Relaxed structures from a DFT study of these cases:
- HfI4 adsorbed on a full inhibitor layer of acetic acid (bound by AcOH + OH* → C2H3O2* + H2O; 6.7 per nm²) on amorphous HfO2 with 6.7 OH per nm²
- HfI4 adsorbed on a full inhibitor layer of acetic acid (bound by AcOH + OH* → C2H3O2* + H2O; 6.7 per nm²), less one molecule per cell, on amorphous HfO2 with 6.7 OH per nm²
- the reaction [C2H3O2]* + HfI4 → I* + [C2H3O2]HfI3* at a full inhibitor layer of acetic acid (bound by AcOH + OH* → C2H3O2* + H2O; 6.7 per nm²), less one molecule per cell, on amorphous HfO2 with 6.7 OH per nm²
- the reaction O-H* + HfI4 → O-HfI3* + HI at a full inhibitor layer of acetic acid (bound by AcOH + OH* → C2H3O2* + H2O; 6.7 per nm²), less one molecule per cell, on amorphous HfO2 with 6.7 OH per nm²

They can include metastable forms and reference structures, such as a clean host or a free molecule. Learned potentials proposed many of the starting structures, and made any amorphous part.

A slab (C14H28Hf29I4O70), relaxed in r2SCAN+rVV10 with the first 49 atoms held:
145
Lattice="11.0452 0 0 -0.3012 10.8186 0 0 0 32.5" pbc="T T F"
H 3.936 6.808 6
O 4.147 7.473 6.655
H 0.503 1.544 7.021
H 2.618 3.776 7.005
O 1.034 0.885 7.479
O 1.971 3.436 7.627
H 6.892 8.544 7.691
O 1.544 9.102 7.869
O 9.528 8.735 8.066
Hf 3.057 7.979 8.209
H 4.377 10.627 8.22
O 2.018 6.307 8.3
O 4.565 9.685 8.312
O 6.901 8.257 8.61
Hf -0.088 9.996 8.559
O 10.165 4.413 8.75
Hf 2.333 1.742 8.914
O 4.261 1.958 8.916
Hf 1.026 4.792 8.981
H 6.879 6.044 8.958
O 9.872 0.572 9.287
O 6.962 5.309 9.578
O 7.571 2.533 9.751
Hf 8.725 8.243 9.782
O 1.72 0.124 9.932
Hf 5.617 9.168 10.042
O 1.548 3.061 10.13
Hf 8.717 4.309 10.109
O 3.958 7.954 10.117
Hf 5.618 2.347 10.356
O 9.403 6.454 10.389
O 10.53 9.066 10.431
O 5.564 0.263 10.567
Hf 8.797 1.012 10.78
O 7.66 9.826 10.836
O 0.983 5.385 10.872
O 5.046 4.194 10.951
O 6.887 7.56 10.973
O 9.74 2.813 11.216
Hf 6.206 5.764 11.69
O 1.466 8.172 11.661
Hf 0.733 10.249 11.7
Hf -0.152 6.857 11.828
Hf 0.517 3.438 11.92
O 7.726 4.499 11.956
O 4.279 2.079 12.061
O 6.846 1.814 12.203
Hf 3.387 7.977 12.179
O 5.192 9.052 12.168
O 9.976 0.179 12.216
O 1.001 1.497 12.33
O 4.171 6.111 12.333
O 2.8 10.16 12.547
O 10.298 5.013 12.573
Hf 5.198 0.303 12.662
Hf 4.01 4 12.675
O 9.396 8.095 12.783
Hf 7.389 8.684 12.779
O 2.134 3.886 13.331
O 6.757 6.826 13.465
O 6.68 10.458 13.509
Hf 7.345 3.114 13.693
O 5.603 4.134 13.737
O 0.402 9.896 13.686
Hf 10.722 1.051 13.936
O 0.432 6.818 13.898
O 8.775 1.707 14.224
O -0.087 3.097 14.227
O 3.005 8.103 14.231
O 4.299 0.372 14.532
Hf 10.229 5.079 14.542
Hf 2.208 10.048 14.632
O 8.254 4.63 14.791
Hf 10.115 8.605 14.855
O 7.927 8.747 14.867
O 1.56 1.173 15.043
Hf 7.929 0.12 15.222
O 6.474 1.817 15.244
Hf 1.773 3.19 15.265
O 9.628 10.56 15.3
Hf 7.403 6.597 15.383
O 9.416 6.731 15.368
Hf 1.848 6.846 15.393
O 3.377 5.513 15.469
O 0.808 4.999 15.761
O 0.987 8.674 15.761
O 3.78 2.892 16.02
O 5.667 7.863 16.075
O 5.808 10.071 16.22
Hf 4.891 1.203 16.26
O 6.235 5.195 16.498
O 3.034 10.359 16.686
C 5.685 8.898 16.756
Hf 4.304 4.701 16.964
H 6.851 4.72 17.142
O 9.699 8.597 17.114
O 8.196 0.652 17.29
O 1.087 2.755 17.275
O 7.928 7.241 17.399
H 0.722 0.141 17.641
O 1.926 7.036 17.583
C 2.81 0.129 17.731
C 8.961 7.865 17.805
O 6.177 1.264 18.022
H 1.076 9.414 18.107
C 7.399 1.008 18.201
O 3.46 1.078 18.204
O 2.545 4.173 18.169
O 3.953 6.374 18.221
C 1.572 3.374 18.259
C 5.61 8.876 18.253
C 1.2 10.487 18.25
O 7.48 4.116 18.521
C 2.81 6.876 18.456
H 5.539 7.862 18.628
H 6.517 9.349 18.635
H 4.772 9.489 18.594
O 5.271 3.852 18.657
C 6.439 3.983 19.182
H 9.755 6.664 19.346
C 9.314 7.66 19.254
H 1.076 10.8 19.286
C 7.965 1.095 19.587
H 8.576 1.999 19.641
H 0.201 2.392 19.582
C 0.954 3.176 19.611
H 10.032 8.405 19.593
H 8.619 0.24 19.764
H 0.488 4.115 19.919
C 2.527 7.294 19.868
H 8.412 7.667 19.868
H 1.534 7.725 19.965
H 3.284 8.012 20.191
H 7.179 1.145 20.336
H 1.738 2.938 20.331
H 2.625 6.415 20.508
C 6.469 4.01 20.688
H 6.065 4.973 21.013
H 5.82 3.234 21.092
H 7.484 3.908 21.065
I 6.413 8.727 22.147
I 10.475 10.376 22.256
I 9.842 6.077 22.789
Hf 8.841 8.505 23.229
I 8.626 8.869 25.854

A slab (C14H28Hf29I4O70), relaxed in r2SCAN+rVV10 with the first 49 atoms held:
145
Lattice="11.0452 0 0 -0.3012 10.8186 0 0 0 32.5" pbc="T T F"
H 3.936 6.808 6
O 4.147 7.473 6.655
H 0.503 1.544 7.021
H 2.618 3.776 7.005
O 1.034 0.885 7.479
O 1.971 3.436 7.627
H 6.892 8.544 7.691
O 1.544 9.102 7.869
O 9.528 8.735 8.066
Hf 3.057 7.979 8.209
H 4.377 10.627 8.22
O 2.018 6.307 8.3
O 4.565 9.685 8.312
O 6.901 8.257 8.61
Hf -0.088 9.996 8.559
O 10.165 4.413 8.75
Hf 2.333 1.742 8.914
O 4.261 1.958 8.916
Hf 1.026 4.792 8.981
H 6.879 6.044 8.958
O 9.872 0.572 9.287
O 6.962 5.309 9.578
O 7.571 2.533 9.751
Hf 8.725 8.243 9.782
O 1.72 0.124 9.932
Hf 5.617 9.168 10.042
O 1.548 3.061 10.13
Hf 8.717 4.309 10.109
O 3.958 7.954 10.117
Hf 5.618 2.347 10.356
O 9.403 6.454 10.389
O 10.53 9.066 10.431
O 5.564 0.263 10.567
Hf 8.797 1.012 10.78
O 7.66 9.826 10.836
O 0.983 5.385 10.872
O 5.046 4.194 10.951
O 6.887 7.56 10.973
O 9.74 2.813 11.216
Hf 6.206 5.764 11.69
O 1.466 8.172 11.661
Hf 0.733 10.249 11.7
Hf -0.152 6.857 11.828
Hf 0.517 3.438 11.92
O 7.726 4.499 11.956
O 4.279 2.079 12.061
O 6.846 1.814 12.203
Hf 3.387 7.977 12.179
O 5.192 9.052 12.168
O 9.977 0.179 12.215
O 1.001 1.498 12.33
O 4.173 6.111 12.335
O 2.799 10.159 12.546
O 10.298 5.014 12.573
Hf 5.201 0.303 12.661
Hf 4.011 3.999 12.676
O 9.394 8.094 12.784
Hf 7.39 8.681 12.781
O 2.134 3.888 13.331
O 6.759 6.823 13.468
O 6.682 10.457 13.51
Hf 7.346 3.115 13.694
O 5.603 4.128 13.737
O 0.4 9.896 13.684
Hf 10.721 1.051 13.936
O 0.43 6.819 13.898
O 8.774 1.707 14.226
O -0.087 3.097 14.225
O 3.005 8.101 14.229
O 4.297 0.372 14.528
Hf 10.229 5.08 14.543
Hf 2.207 10.045 14.626
O 8.255 4.63 14.793
Hf 10.115 8.603 14.86
O 7.925 8.744 14.871
O 1.56 1.17 15.045
Hf 7.928 0.12 15.224
O 6.476 1.818 15.246
Hf 1.773 3.189 15.263
O 9.626 10.56 15.299
Hf 7.406 6.602 15.389
O 9.418 6.73 15.376
Hf 1.85 6.844 15.393
O 3.378 5.513 15.475
O 0.81 5 15.758
O 0.985 8.674 15.758
O 3.781 2.896 16.016
O 5.665 7.862 16.08
O 5.804 10.07 16.216
Hf 4.888 1.204 16.253
O 6.234 5.194 16.491
O 3.032 10.345 16.681
C 5.679 8.9 16.757
Hf 4.304 4.698 16.97
H 6.855 4.693 17.105
O 9.694 8.609 17.113
O 8.186 0.653 17.294
O 1.085 2.772 17.267
O 7.926 7.253 17.411
O 1.942 7.044 17.576
C 2.791 0.132 17.705
H 0.705 0.183 17.652
C 8.932 7.917 17.821
O 6.161 1.252 18.024
H 1.041 9.424 18.045
C 7.388 1.015 18.202
O 3.424 1.101 18.161
O 2.543 4.176 18.187
O 3.96 6.37 18.23
C 1.183 10.488 18.228
C 1.537 3.419 18.252
C 5.592 8.883 18.254
O 7.497 4.072 18.483
C 2.825 6.895 18.453
H 5.525 7.871 18.631
H 6.493 9.364 18.641
H 4.747 9.491 18.587
O 5.287 3.847 18.653
C 6.463 3.99 19.16
C 9.216 7.834 19.299
H 1.081 10.763 19.278
H 10.927 3.89 19.468
H 9.675 6.86 19.494
C 7.954 1.122 19.587
H 8.708 1.91 19.589
C 0.802 3.303 19.553
H 9.9 8.622 19.61
H 0.509 2.267 19.719
H 8.453 0.184 19.843
C 2.546 7.35 19.852
H 1.566 7.814 19.932
H 8.289 7.872 19.871
H 3.325 8.046 20.17
H 7.179 1.352 20.314
H 1.401 3.676 20.38
H 2.611 6.481 20.511
C 6.507 4.096 20.662
H 6.033 5.04 20.945
H 7.53 4.078 21.033
H 5.916 3.299 21.115
I 4.014 0.742 21.354
I 6.093 8.072 22.209
Hf 5.237 10.402 23.191
I 7.613 1.176 23.713
I 3.836 9.969 25.415

A slab (C14H28Hf28O70), relaxed in r2SCAN+rVV10 with the first 49 atoms held:
140
Lattice="11.0452 0 0 -0.3012 10.8186 0 0 0 30" pbc="T T F"
H 3.936 6.808 6
O 4.147 7.473 6.655
H 0.503 1.544 7.021
H 2.618 3.776 7.005
O 1.034 0.885 7.479
O 1.971 3.436 7.627
H 6.892 8.544 7.691
O 1.544 9.102 7.87
O 9.528 8.735 8.066
Hf 3.057 7.979 8.209
H 4.377 10.627 8.22
O 2.018 6.307 8.3
O 4.565 9.685 8.312
O 6.901 8.257 8.61
Hf -0.088 9.996 8.559
O 10.165 4.413 8.75
Hf 2.333 1.742 8.914
O 4.261 1.958 8.916
Hf 1.026 4.792 8.981
H 6.879 6.044 8.958
O 9.872 0.572 9.287
O 6.962 5.309 9.578
O 7.571 2.533 9.751
Hf 8.725 8.243 9.782
O 1.72 0.124 9.932
Hf 5.617 9.168 10.042
O 1.548 3.061 10.13
Hf 8.717 4.309 10.109
O 3.958 7.954 10.117
Hf 5.618 2.347 10.356
O 9.403 6.454 10.389
O 10.53 9.066 10.431
O 5.564 0.263 10.567
Hf 8.797 1.012 10.78
O 7.66 9.826 10.836
O 0.983 5.385 10.872
O 5.046 4.194 10.951
O 6.887 7.56 10.973
O 9.74 2.813 11.216
Hf 6.206 5.764 11.69
O 1.466 8.172 11.661
Hf 0.733 10.249 11.7
Hf -0.152 6.857 11.828
Hf 0.517 3.438 11.92
O 7.726 4.499 11.956
O 4.279 2.079 12.061
O 6.846 1.814 12.203
Hf 3.387 7.977 12.179
O 5.192 9.052 12.168
O 9.976 0.177 12.215
O 1 1.496 12.328
O 4.172 6.111 12.334
O 2.8 10.161 12.547
O 10.299 5.015 12.574
Hf 5.199 0.302 12.662
Hf 4.011 4 12.677
O 9.395 8.093 12.783
Hf 7.391 8.681 12.78
O 2.133 3.883 13.325
O 6.76 6.823 13.467
O 6.682 10.456 13.508
Hf 7.347 3.114 13.694
O 5.603 4.13 13.74
O 0.402 9.894 13.685
Hf 10.722 1.05 13.934
O 0.429 6.821 13.899
O 8.775 1.706 14.223
O 10.957 3.097 14.224
O 3.005 8.103 14.229
O 4.302 0.371 14.533
Hf 10.229 5.08 14.543
Hf 2.209 10.05 14.631
O 8.255 4.63 14.791
Hf 10.119 8.604 14.861
O 7.93 8.745 14.87
O 1.561 1.172 15.039
Hf 7.93 0.118 15.222
O 6.48 1.816 15.251
Hf 1.774 3.19 15.259
O 9.63 10.56 15.297
O 3.376 5.506 15.443
Hf 7.409 6.602 15.388
O 9.421 6.73 15.381
Hf 1.85 6.845 15.388
O 0.81 4.999 15.757
O 0.988 8.675 15.762
O 3.78 2.886 16.005
O 5.662 7.86 16.063
O 5.806 10.067 16.215
Hf 4.894 1.201 16.263
O 6.244 5.201 16.506
C 5.674 8.894 16.746
O 3.033 10.363 16.685
Hf 4.308 4.697 16.938
O 9.698 8.612 17.121
H 6.849 4.726 17.16
O 8.203 0.629 17.292
O 1.079 2.75 17.265
O 7.918 7.267 17.408
H 0.725 0.142 17.644
O 1.941 7.033 17.572
C 2.812 0.135 17.73
C 8.921 7.932 17.825
O 6.185 1.239 18.031
O 2.537 4.181 18.136
H 1.084 9.418 18.113
C 7.407 0.98 18.206
O 3.464 1.085 18.199
C 1.564 3.386 18.24
O 3.964 6.36 18.208
C 5.574 8.869 18.242
C 1.205 10.491 18.254
C 2.821 6.86 18.446
O 7.452 4.105 18.541
O 5.246 3.803 18.621
H 5.54 7.854 18.616
H 4.698 9.44 18.559
H 6.445 9.39 18.642
C 6.4 3.935 19.174
C 9.177 7.863 19.31
H 1.082 10.807 19.289
H 9.526 6.854 19.542
C 7.977 1.07 19.592
H 0.211 2.41 19.584
C 0.943 3.214 19.592
H 9.928 8.59 19.611
H 8.689 0.26 19.747
H 8.52 2.014 19.662
H 0.446 4.149 19.863
C 2.529 7.256 19.861
H 8.249 8.012 19.863
H 1.536 7.687 19.954
H 3.284 7.966 20.203
H 7.192 1.054 20.344
H 1.725 3.024 20.327
H 2.619 6.366 20.488
C 6.393 3.905 20.68
H 5.794 3.067 21.034
H 5.906 4.818 21.031
H 7.402 3.86 21.082

A slab (C14H28Hf28O70), relaxed in r2SCAN+rVV10 with the first 49 atoms held:
140
Lattice="11.0452 0 0 -0.3012 10.8186 0 0 0 30" pbc="T T F"
H 3.936 6.808 6
O 4.147 7.473 6.655
H 0.503 1.544 7.021
H 2.618 3.776 7.005
O 1.034 0.885 7.479
O 1.971 3.436 7.627
H 6.892 8.544 7.691
O 1.544 9.102 7.87
O 9.528 8.735 8.066
Hf 3.057 7.979 8.209
H 4.377 10.627 8.22
O 2.018 6.307 8.3
O 4.565 9.685 8.312
O 6.901 8.257 8.61
Hf -0.088 9.996 8.559
O 10.165 4.413 8.75
Hf 2.333 1.742 8.914
O 4.261 1.958 8.916
Hf 1.026 4.792 8.981
H 6.879 6.044 8.958
O 9.872 0.572 9.287
O 6.962 5.309 9.578
O 7.571 2.533 9.751
Hf 8.725 8.243 9.782
O 1.72 0.124 9.932
Hf 5.617 9.168 10.042
O 1.548 3.061 10.13
Hf 8.717 4.309 10.109
O 3.958 7.954 10.117
Hf 5.618 2.347 10.356
O 9.403 6.454 10.389
O 10.53 9.066 10.431
O 5.564 0.263 10.567
Hf 8.797 1.012 10.78
O 7.66 9.826 10.836
O 0.983 5.385 10.872
O 5.046 4.194 10.951
O 6.887 7.56 10.973
O 9.74 2.813 11.216
Hf 6.206 5.764 11.69
O 1.466 8.172 11.661
Hf 0.733 10.249 11.7
Hf -0.152 6.857 11.828
Hf 0.517 3.438 11.92
O 7.726 4.499 11.956
O 4.279 2.079 12.061
O 6.846 1.814 12.203
Hf 3.387 7.977 12.179
O 5.192 9.052 12.168
O 9.993 0.2 12.221
O 1.016 1.505 12.323
O 4.17 6.104 12.338
O 10.279 5.014 12.545
O 2.802 10.154 12.553
Hf 5.213 0.303 12.669
Hf 3.982 3.991 12.659
O 9.392 8.108 12.781
Hf 7.396 8.685 12.773
O 2.125 3.909 13.356
O 6.75 6.837 13.472
O 6.698 10.454 13.51
Hf 7.381 3.082 13.67
O 5.6 4.139 13.711
O 0.407 9.907 13.689
O 0.41 6.824 13.884
Hf 10.789 1.081 13.964
O 8.814 1.723 14.206
O -0.063 3.125 14.227
O 2.994 8.06 14.236
O 4.34 0.305 14.535
Hf 10.158 5.072 14.514
Hf 2.207 10.071 14.638
O 8.2 4.625 14.818
Hf 10.111 8.616 14.854
O 7.919 8.763 14.879
O 1.642 1.21 15.028
O 6.456 1.784 15.091
H 5.689 4.828 15.07
Hf 7.953 0.138 15.212
O 9.389 6.747 15.344
O 9.642 10.571 15.309
Hf 1.795 3.347 15.366
Hf 7.378 6.651 15.404
Hf 1.796 6.83 15.381
O 3.168 5.305 15.565
O 0.657 5.046 15.775
O 0.972 8.678 15.763
O 5.883 5.222 15.986
O 3.84 2.858 16.088
Hf 4.925 1.199 16.236
O 5.695 7.984 16.158
O 5.93 10.179 16.46
O 3.082 10.323 16.67
C 5.727 8.968 16.903
O 8.232 1.097 17.128
Hf 4.278 4.659 17.109
O 9.642 8.598 17.142
O 0.634 2.574 17.181
O 7.922 7.174 17.42
O 1.633 6.975 17.583
O 6.3 2.032 17.734
C 7.57 1.977 17.741
O 2.168 4.035 17.663
C 2.957 0.042 17.776
H 0.876 0.19 17.795
C 8.921 7.854 17.836
C 1.277 3.216 18.051
H 1.147 9.396 18.118
O 3.67 6.351 18.207
O 3.694 0.917 18.273
H 9.398 2.916 18.268
H 7.957 3.995 18.293
C 1.347 10.445 18.334
C 5.569 8.849 18.387
C 8.342 3 18.516
C 2.499 6.781 18.457
O 5.949 5.037 18.635
H 5.572 7.807 18.692
H 4.638 9.335 18.69
H 6.379 9.406 18.862
O 4.303 3.699 19.147
C 9.241 7.707 19.302
H 9.877 6.823 19.405
H 1.29 10.687 19.393
C 1.017 3.06 19.512
C 5.373 4.295 19.479
H 8.195 2.831 19.586
H 0.321 2.247 19.701
H 9.79 8.574 19.666
H 0.6 3.994 19.896
C 2.185 7.074 19.893
H 8.335 7.537 19.881
H 1.973 2.889 20.01
H 1.185 7.48 20.008
H 2.926 7.773 20.287
H 2.29 6.147 20.462
C 5.911 4.134 20.867
H 6.897 4.583 20.958
H 5.939 3.076 21.126
H 5.226 4.621 21.565

A slab (C14H28Hf29I4O70), relaxed in r2SCAN+rVV10 with the first 49 atoms held:
145
Lattice="11.0452 0 0 -0.3012 10.8186 0 0 0 32.5" pbc="T T F"
H 3.936 6.808 6
O 4.147 7.473 6.655
H 0.503 1.544 7.021
H 2.618 3.776 7.005
O 1.034 0.885 7.479
O 1.971 3.436 7.627
H 6.892 8.544 7.691
O 1.544 9.102 7.869
O 9.528 8.735 8.066
Hf 3.057 7.979 8.209
H 4.377 10.627 8.22
O 2.018 6.307 8.3
O 4.565 9.685 8.312
O 6.901 8.257 8.61
Hf -0.088 9.996 8.559
O 10.165 4.413 8.75
Hf 2.333 1.742 8.914
O 4.261 1.958 8.916
Hf 1.026 4.792 8.981
H 6.879 6.044 8.958
O 9.872 0.572 9.287
O 6.962 5.309 9.578
O 7.571 2.533 9.751
Hf 8.725 8.243 9.782
O 1.72 0.124 9.932
Hf 5.617 9.168 10.042
O 1.548 3.061 10.13
Hf 8.717 4.309 10.109
O 3.958 7.954 10.117
Hf 5.618 2.347 10.356
O 9.403 6.454 10.389
O 10.53 9.066 10.431
O 5.564 0.263 10.567
Hf 8.797 1.012 10.78
O 7.66 9.826 10.836
O 0.983 5.385 10.872
O 5.046 4.194 10.951
O 6.887 7.56 10.973
O 9.74 2.813 11.216
Hf 6.206 5.764 11.69
O 1.466 8.172 11.661
Hf 0.733 10.249 11.7
Hf -0.152 6.857 11.828
Hf 0.517 3.438 11.92
O 7.726 4.499 11.956
O 4.279 2.079 12.061
O 6.846 1.814 12.203
Hf 3.387 7.977 12.179
O 5.192 9.052 12.168
O 9.959 0.169 12.231
O 0.984 1.476 12.305
O 4.175 6.104 12.331
O 10.284 5.019 12.562
O 2.783 10.144 12.575
Hf 5.232 0.318 12.696
Hf 3.992 4.011 12.668
O 9.412 8.086 12.793
Hf 7.425 8.688 12.765
O 2.111 3.819 13.234
O 6.773 6.849 13.461
O 6.721 10.441 13.522
Hf 7.4 3.113 13.627
O 5.631 4.182 13.711
O 0.391 9.883 13.701
Hf 10.754 1.055 13.941
O 0.454 6.802 13.919
O 8.798 1.733 14.189
O -0.08 3.107 14.202
O 3.003 8.027 14.248
Hf 10.189 5.086 14.534
O 4.335 0.212 14.573
Hf 2.196 10.041 14.665
O 8.222 4.638 14.816
O 6.362 1.75 14.912
Hf 10.137 8.629 14.901
O 7.964 8.774 14.874
O 1.603 1.181 14.991
H 5.76 4.896 15.013
Hf 7.94 0.18 15.218
Hf 1.777 3.256 15.243
O 3.14 5.062 15.285
O 9.628 10.599 15.343
Hf 7.416 6.712 15.393
Hf 1.842 6.788 15.434
O 9.429 6.754 15.371
O 0.704 4.979 15.79
O 1.034 8.674 15.793
O 5.885 5.333 15.941
O 5.741 8.116 16.026
O 3.754 2.78 16.115
Hf 4.959 1.198 16.211
O 5.986 10.265 16.573
O 3.061 10.568 16.802
O 8.069 1.546 16.941
Hf 4.244 4.624 16.898
C 5.747 8.997 16.887
O 9.652 8.615 17.131
O 1.123 2.809 17.278
O 3.398 6.643 17.322
C 7.436 2.531 17.395
O 6.152 2.595 17.39
O 7.924 7.208 17.425
H 9.178 3.726 17.519
O 1.254 6.878 17.637
H 7.655 4.605 17.896
C 8.924 7.896 17.851
C 3.123 0.044 18.039
C 8.198 3.667 17.985
C 2.385 6.792 18.144
H 1.174 9.537 18.074
C 1.423 3.665 18.157
O 2.568 4.223 18.187
C 5.529 8.713 18.325
H 5.425 7.648 18.496
H 1.152 0.371 18.608
O 3.997 0.768 18.609
H 10.876 4.913 18.588
H 4.652 9.248 18.692
C 1.575 10.367 18.655
O 5.22 5.031 18.767
H 6.357 9.134 18.899
H 8.341 3.442 19.047
C 0.385 4.129 19.118
C 9.194 7.859 19.325
H 10.75 3.321 19.373
H 10.253 8.024 19.513
C 2.61 6.908 19.6
H 1.723 10.128 19.707
C 5.426 4.357 19.816
H 8.86 6.917 19.758
H 3.201 7.802 19.811
H 8.637 8.67 19.805
O 4.923 3.202 19.961
H 0.832 4.555 20.011
H 3.185 6.056 19.959
H 1.664 6.979 20.13
I 7.322 0.772 20.285
H 6.682 5.9 20.57
Hf 4.635 1.396 20.948
C 6.264 4.951 20.892
H 7.045 4.245 21.182
I 1.962 2.021 21.351
H 5.649 5.092 21.784
I 3.97 9.569 21.767
I 5.333 2.341 23.403

A slab (C14H28Hf28O70), relaxed in r2SCAN+rVV10 with the first 49 atoms held:
140
Lattice="11.0452 0 0 -0.3012 10.8186 0 0 0 30" pbc="T T F"
H 3.936 6.808 6
O 4.147 7.473 6.655
H 0.503 1.544 7.021
H 2.618 3.776 7.005
O 1.034 0.885 7.479
O 1.971 3.436 7.627
H 6.892 8.544 7.691
O 1.544 9.102 7.87
O 9.528 8.735 8.066
Hf 3.057 7.979 8.209
H 4.377 10.627 8.22
O 2.018 6.307 8.3
O 4.565 9.685 8.312
O 6.901 8.257 8.61
Hf -0.088 9.996 8.559
O 10.165 4.413 8.75
Hf 2.333 1.742 8.914
O 4.261 1.958 8.916
Hf 1.026 4.792 8.981
H 6.879 6.044 8.958
O 9.872 0.572 9.287
O 6.962 5.309 9.578
O 7.571 2.533 9.751
Hf 8.725 8.243 9.782
O 1.72 0.124 9.932
Hf 5.617 9.168 10.042
O 1.548 3.061 10.13
Hf 8.717 4.309 10.109
O 3.958 7.954 10.117
Hf 5.618 2.347 10.356
O 9.403 6.454 10.389
O 10.53 9.066 10.431
O 5.564 0.263 10.567
Hf 8.797 1.012 10.78
O 7.66 9.826 10.836
O 0.983 5.385 10.872
O 5.046 4.194 10.951
O 6.887 7.56 10.973
O 9.74 2.813 11.216
Hf 6.206 5.764 11.69
O 1.466 8.172 11.661
Hf 0.733 10.249 11.7
Hf -0.152 6.857 11.828
Hf 0.517 3.438 11.92
O 7.726 4.499 11.956
O 4.279 2.079 12.061
O 6.846 1.814 12.203
Hf 3.387 7.977 12.179
O 5.192 9.052 12.168
O 9.958 0.156 12.223
O 0.984 1.47 12.308
O 4.195 6.114 12.334
O 10.286 5.024 12.57
O 2.822 10.167 12.571
Hf 5.172 0.303 12.681
Hf 4.025 4.015 12.712
O 9.413 8.096 12.792
Hf 7.403 8.702 12.765
O 2.116 3.801 13.22
O 6.796 6.83 13.445
O 6.672 10.459 13.525
Hf 7.405 3.124 13.63
O 5.656 4.082 13.739
O 0.425 9.889 13.694
Hf 10.723 1.043 13.926
O 0.466 6.812 13.895
O 8.773 1.693 14.229
O 10.942 3.095 14.175
O 3.028 8.092 14.237
Hf 10.237 5.081 14.539
O 4.337 0.413 14.586
Hf 2.241 10.076 14.652
O 8.27 4.619 14.833
Hf 10.155 8.623 14.87
O 7.952 8.75 14.864
O 1.552 1.168 15.02
O 3.283 5.271 15.081
Hf 7.924 0.115 15.238
Hf 1.793 3.204 15.176
O 9.636 10.564 15.306
O 6.543 1.822 15.373
Hf 7.447 6.674 15.36
O 9.463 6.745 15.375
Hf 1.862 6.821 15.384
O 0.813 4.966 15.734
O 1.049 8.674 15.773
O 3.745 2.879 15.881
O 5.671 7.791 15.995
H 6.723 4.411 16.205
O 5.774 9.994 16.196
O 6.197 5.222 16.29
Hf 4.935 1.268 16.36
Hf 4.228 4.766 16.723
C 5.6 8.825 16.692
O 3.026 10.451 16.729
O 9.719 8.622 17.117
O 1.125 2.784 17.242
O 3.258 6.679 17.284
O 8.199 0.443 17.356
O 7.942 7.275 17.409
H 0.695 0.191 17.603
O 1.12 6.84 17.689
C 2.781 0.207 17.766
O 5.368 3.2 17.792
C 8.973 7.907 17.816
O 2.638 4.189 18.068
C 2.265 6.805 18.139
H 1.041 9.483 18.121
O 6.165 0.823 18.2
C 1.648 3.4 18.196
C 5.359 8.697 18.167
C 1.156 10.558 18.249
C 7.388 0.569 18.317
O 3.418 1.149 18.271
H 5.12 7.673 18.424
H 4.597 9.397 18.506
H 6.291 8.969 18.667
C 5.459 3.868 18.889
O 5.073 5.058 18.885
H 1.293 0.067 19.274
C 9.319 7.735 19.274
H 9.876 6.798 19.356
H 0.231 2.57 19.569
C 1.095 3.23 19.578
C 2.577 6.963 19.587
H 9.964 8.54 19.62
C 7.966 0.383 19.696
H 2.988 7.964 19.744
H 8.268 10.294 19.709
H 8.645 1.211 19.909
H 3.338 6.244 19.885
H 8.42 7.649 19.885
H 7.076 3.078 19.991
H 0.818 4.209 19.974
C 6.001 3.222 20.116
H 5.553 2.236 20.229
H 1.877 2.82 20.218
H 1.669 6.858 20.177
H 7.19 0.34 20.456
H 5.821 3.854 20.981
